Relaxed structures: P-3m1 PtTe2(0001) on Pbam Pb3O4(110)

6 cells of PtTe2(0001) on 2 of Pb3O4(110), with [1-100] along [001]; the film is strained by −1.0% and −1.8% in the plane and +2.5% along its normal. The learned potential PET-MAD placed the film on the substrate, for up to three pairs of terminations. DFT then relaxed up to 6 Å on each side of the interface, with the rest of the substrate held and the rest of the film rigid, and the same atoms of each slab alone.

The interface (64 O, 48 Pb, 18 Pt and 36 Te atoms), relaxed in r2SCAN+rVV10:
166
Lattice="6.878 0 0 0 12.0012 0 0 0 50.4" pbc="T T F"
O 3.436 10.559 6.58
O 6.875 10.559 6.58
Pb 1.721 3.037 6.716
Pb 5.16 3.037 6.716
Pb 1.718 9.082 6.797
Pb 5.157 9.082 6.797
O 1.721 5.42 7.074
O 5.16 5.42 7.074
O 1.72 1.005 8.045
O 5.159 1.005 8.045
O 0.003 3.388 8.174
O 3.442 3.388 8.174
Pb 0.001 5.602 8.413
Pb 3.44 5.602 8.413
Pb 3.438 11.629 8.405
Pb 6.877 11.629 8.405
O 0 7.763 8.686
O 3.439 7.763 8.686
O 1.717 10.24 8.832
O 5.156 10.24 8.832
O 1.72 5.706 9.866
O 5.159 5.706 9.866
Pb 1.72 2.165 10.194
Pb 5.159 2.165 10.194
Pb 1.719 8.104 10.241
Pb 5.158 8.104 10.241
O 0.001 0.591 10.34
O 3.44 0.591 10.34
O 0 6.723 12.139
O 3.439 6.723 12.139
Pb 1.72 5.146 12.345
Pb 5.159 5.146 12.345
Pb 1.72 11.207 12.258
Pb 5.159 11.207 12.258
O 1.72 1.618 12.639
O 5.159 1.618 12.639
O 1.72 9.086 13.65
O 5.159 9.086 13.65
O 0 11.577 13.804
O 3.439 11.577 13.804
Pb 0 1.723 14.056
Pb 3.439 1.723 14.056
Pb 0 7.724 14.056
Pb 3.439 7.724 14.056
O 0 3.872 14.309
O 3.439 3.872 14.309
O 1.72 6.362 14.463
O 5.159 6.362 14.463
O 1.72 1.829 15.474
O 5.159 1.829 15.474
Pb 1.72 10.302 15.768
Pb 5.159 10.302 15.768
Pb 1.72 4.242 15.855
Pb 5.159 4.242 15.855
O 0 8.726 15.973
O 3.439 8.726 15.973
O 0 2.861 17.746
O 3.439 2.861 17.746
Pb 1.72 7.345 17.864
Pb 5.159 7.345 17.864
Pb 1.72 1.284 17.951
Pb 5.159 1.284 17.951
O 1.72 9.757 18.245
O 5.159 9.757 18.245
O 1.72 5.224 19.256
O 5.159 5.224 19.256
O 0 7.715 19.411
O 3.439 7.715 19.411
Pb 0 3.862 19.663
Pb 3.439 3.862 19.663
Pb 0 9.863 19.663
Pb 3.439 9.863 19.663
O 0 0.009 19.916
O 3.439 0.009 19.916
O 1.72 2.5 20.07
O 5.159 2.5 20.07
O 1.72 9.968 21.081
O 5.159 9.968 21.081
Pb 1.72 6.44 21.375
Pb 5.159 6.44 21.375
Pb 1.72 0.38 21.462
Pb 5.159 0.38 21.462
O 0 4.864 21.58
O 3.439 4.864 21.58
O 3.439 10.974 23.349
O 6.876 10.983 23.348
Pb 1.718 3.494 23.429
Pb 5.163 3.497 23.427
Pb 1.712 9.411 23.516
Pb 5.163 9.409 23.521
O 1.719 5.855 23.845
O 5.162 5.857 23.847
O 1.713 1.332 24.826
O 5.161 1.332 24.826
O 0.001 3.8 25.015
O 3.441 3.802 24.991
Pb 0.003 5.955 25.301
Pb 3.44 5.957 25.295
Pb 3.438 11.946 25.267
Pb 6.876 11.962 25.278
O 0.001 8.155 25.499
O 3.442 8.158 25.496
O 1.708 10.581 25.646
O 5.167 10.579 25.65
O 1.724 6.13 26.646
O 5.159 6.126 26.646
Pb 1.726 2.525 26.842
Pb 5.146 2.532 26.837
Pb 1.721 8.533 26.956
Pb 5.16 8.518 26.961
O 3.437 0.986 27.086
O 6.875 1.055 27.101
Te 3.505 1.655 30.121
Te 0.043 3.647 30.097
Te 3.484 5.628 30.074
Te 0.054 7.615 30.122
Te 3.478 9.663 30.114
Te 0.05 11.608 30.072
Pt 1.194 1.63 31.494
Pt 4.635 3.645 31.529
Pt 1.204 5.628 31.52
Pt 4.631 7.637 31.502
Pt 1.19 9.633 31.524
Pt 4.642 11.642 31.518
Te 5.79 1.638 32.881
Te 2.341 3.626 32.88
Te 5.784 5.649 32.893
Te 2.353 7.625 32.89
Te 5.778 9.637 32.883
Te 2.336 11.64 32.88
Te 3.4 1.636 35.633
Te 6.839 3.636 35.633
Te 3.4 5.636 35.633
Te 6.839 7.636 35.633
Te 3.4 9.637 35.633
Te 6.839 11.637 35.633
Pt 1.101 1.637 37.028
Pt 4.54 3.638 37.028
Pt 1.101 5.638 37.028
Pt 4.54 7.638 37.028
Pt 1.101 9.638 37.028
Pt 4.54 11.638 37.028
Te 5.682 1.637 38.424
Te 2.243 3.637 38.424
Te 5.682 5.637 38.424
Te 2.243 7.637 38.424
Te 5.682 9.638 38.424
Te 2.243 11.638 38.424
Te 3.376 1.629 41.129
Te 6.815 3.629 41.129
Te 3.376 5.629 41.129
Te 6.815 7.63 41.129
Te 3.376 9.63 41.129
Te 6.815 11.63 41.129
Pt 1.077 1.629 42.518
Pt 4.516 3.629 42.518
Pt 1.077 5.629 42.518
Pt 4.516 7.63 42.518
Pt 1.077 9.63 42.518
Pt 4.516 11.63 42.518
Te 5.656 1.628 43.932
Te 2.217 3.628 43.932
Te 5.656 5.629 43.932
Te 2.217 7.629 43.932
Te 5.656 9.629 43.932
Te 2.217 11.629 43.932

The strained slab of P-3m1 PtTe2(0001) alone (18 Pt and 36 Te atoms), relaxed in r2SCAN+rVV10:
54
Lattice="6.878 0 0 0 12.0012 0 0 0 26.88" pbc="T T F"
Te 3.499 1.633 6.531
Te 0.06 3.633 6.53
Te 3.499 5.633 6.532
Te 0.06 7.634 6.531
Te 3.499 9.634 6.53
Te 0.06 11.634 6.531
Pt 1.208 1.633 7.948
Pt 4.648 3.633 7.948
Pt 1.208 5.633 7.948
Pt 4.648 7.634 7.948
Pt 1.209 9.634 7.948
Pt 4.647 11.634 7.948
Te 5.799 1.633 9.315
Te 2.361 3.633 9.315
Te 5.799 5.634 9.315
Te 2.36 7.633 9.315
Te 5.799 9.634 9.315
Te 2.36 11.634 9.315
Te 3.463 1.637 12.047
Te 0.024 3.638 12.047
Te 3.463 5.638 12.047
Te 0.024 7.638 12.047
Te 3.463 9.638 12.047
Te 0.024 11.639 12.047
Pt 1.164 1.639 13.443
Pt 4.603 3.639 13.443
Pt 1.164 5.639 13.443
Pt 4.603 7.64 13.443
Pt 1.164 9.64 13.443
Pt 4.603 11.64 13.443
Te 5.745 1.638 14.839
Te 2.306 3.639 14.839
Te 5.745 5.639 14.839
Te 2.306 7.639 14.839
Te 5.745 9.639 14.839
Te 2.306 11.639 14.839
Te 3.439 1.631 17.544
Te 0 3.631 17.544
Te 3.439 5.631 17.544
Te 0 7.631 17.544
Te 3.439 9.631 17.544
Te 0 11.632 17.544
Pt 1.141 1.631 18.933
Pt 4.58 3.631 18.933
Pt 1.141 5.631 18.933
Pt 4.58 7.631 18.933
Pt 1.141 9.632 18.933
Pt 4.58 11.632 18.933
Te 5.719 1.63 20.347
Te 2.28 3.63 20.347
Te 5.719 5.63 20.347
Te 2.28 7.63 20.347
Te 5.719 9.631 20.347
Te 2.28 11.631 20.347
